Relaxed structures: In0.5Ga0.5P/In0.5Al0.5As0.875P0.125 on GaAs(001)

Each layer is strained to the substrate's lattice, and an alloy is one quasirandom cell.

Bulk In0.5Al0.5As0.875P0.125, strained in its (001) plane (8 Al, 14 As, 8 In and 2 P atoms), relaxed in r2SCAN+rVV10:
32
Lattice="7.9917 0 0 0 7.9917 0 0 0 12.078" pbc="T T T"
In 0.044 0.004 0.662
Al 4.012 4.023 0.741
Al 7.983 3.984 0.701
Al 3.966 7.96 0.703
P 6.004 3.991 2.021
As 5.903 0.007 2.132
As 1.993 4.099 2.135
As 2.105 7.886 2.252
In 2.035 2.032 3.719
In 5.955 2.073 3.677
In 5.964 5.922 3.671
Al 2.026 5.953 3.715
As 0.095 5.987 5.155
As 7.977 1.998 5.271
As 3.895 5.879 5.273
As 4.007 2.106 5.39
In 0.034 4.031 6.848
In 0.032 7.952 6.841
Al 3.961 4.023 6.85
In 3.963 7.962 6.851
As 5.89 4.101 8.316
As 2.103 3.991 8.428
As 6 7.898 8.437
As 1.989 0.015 8.552
Al 1.983 2.046 9.919
In 5.997 2.04 9.906
Al 2.026 5.959 9.874
Al 5.963 5.961 9.866
As 7.986 5.868 11.228
P 0.1 2.117 11.338
As 3.999 5.981 11.335
As 3.887 2.008 11.444

A superlattice of the two layers (12 Al, 21 As, 12 Ga, 24 In and 27 P atoms), relaxed in r2SCAN:
96
Lattice="7.9917 0 0 0 7.9917 0 0 0 35.1169" pbc="T T T"
Ga 7.985 4.04 0.635
Ga 4.01 7.943 0.637
Ga 4 4.034 0.65
In 7.97 7.953 0.66
P 1.994 4.006 1.923
P 5.992 4.103 1.978
P 2.113 7.988 2.02
P 5.873 7.877 2.092
In 2.043 2.036 3.496
In 5.956 2.031 3.465
In 2.031 5.962 3.509
Ga 5.951 5.95 3.468
P 7.869 5.991 4.837
P 7.987 1.99 4.95
P 4.113 5.885 4.961
P 4.01 2.11 5.076
Ga 4.042 4.035 6.434
In 7.953 4.028 6.423
In 7.943 7.95 6.428
In 4.036 7.96 6.429
P 2.107 4.104 7.789
P 5.889 3.999 7.911
P 1.993 7.881 7.903
P 5.99 0.006 8.025
Ga 2.036 5.956 9.25
In 2.032 2.03 9.258
Ga 5.954 2.035 9.28
Ga 5.962 5.966 9.265
P 0.001 5.884 10.516
P 7.883 2.11 10.624
P 4.001 5.994 10.626
P 4.1 1.988 10.736
Ga 4.028 4.026 11.976
Ga 7.947 4.034 11.981
Ga 4.036 7.951 12.017
In 7.96 7.958 11.976
P 2.003 4 13.214
P 2.092 0.001 13.344
P 5.974 4.099 13.354
P 5.907 7.882 13.464
In 2.034 2.049 14.809
In 5.959 2.027 14.837
In 2.026 5.948 14.812
Ga 5.956 5.955 14.831
P 7.891 5.89 16.197
P 0.013 2.098 16.312
P 4.089 5.964 16.304
P 3.982 2.013 16.42
Al 4 7.956 17.629
Al 4.042 4.021 17.69
Al 7.942 4.028 17.659
In 0.007 7.955 17.669
P 5.997 4.005 19.015
As 1.992 4.114 19.049
As 5.877 0 19.133
As 2.126 7.881 19.174
In 2.032 2.04 20.634
Al 2.036 5.954 20.649
In 5.954 2.079 20.65
In 5.951 5.922 20.667
As 0.11 5.986 22.104
As 0.001 2 22.218
As 3.876 5.877 22.243
As 3.988 2.111 22.337
In 0.043 4.03 23.801
Al 3.957 4.019 23.809
In 0.04 7.952 23.79
In 3.958 7.968 23.803
As 5.893 4.103 25.265
As 2.105 3.99 25.388
As 6.002 7.898 25.383
As 1.99 0.017 25.507
Al 2.028 5.961 26.826
Al 5.963 5.963 26.818
Al 1.984 2.045 26.872
In 5.997 2.04 26.855
As 7.991 5.862 28.177
P 0.103 2.122 28.284
As 3.997 5.987 28.289
As 3.886 2.001 28.396
In 0.056 0.005 29.673
Al 0.001 3.981 29.733
Al 3.96 7.961 29.747
Al 4.011 4.021 29.759
P 6.001 3.989 31.029
As 5.923 0.011 31.142
As 2.008 4.092 31.176
As 2.088 7.892 31.297
In 5.96 2.076 32.686
In 5.976 5.921 32.668
In 2.034 2.034 32.78
Al 2.023 5.951 32.753
As 0.077 5.901 34.193
As 7.955 2.095 34.319
As 3.927 5.972 34.28
As 4.037 2.006 34.423
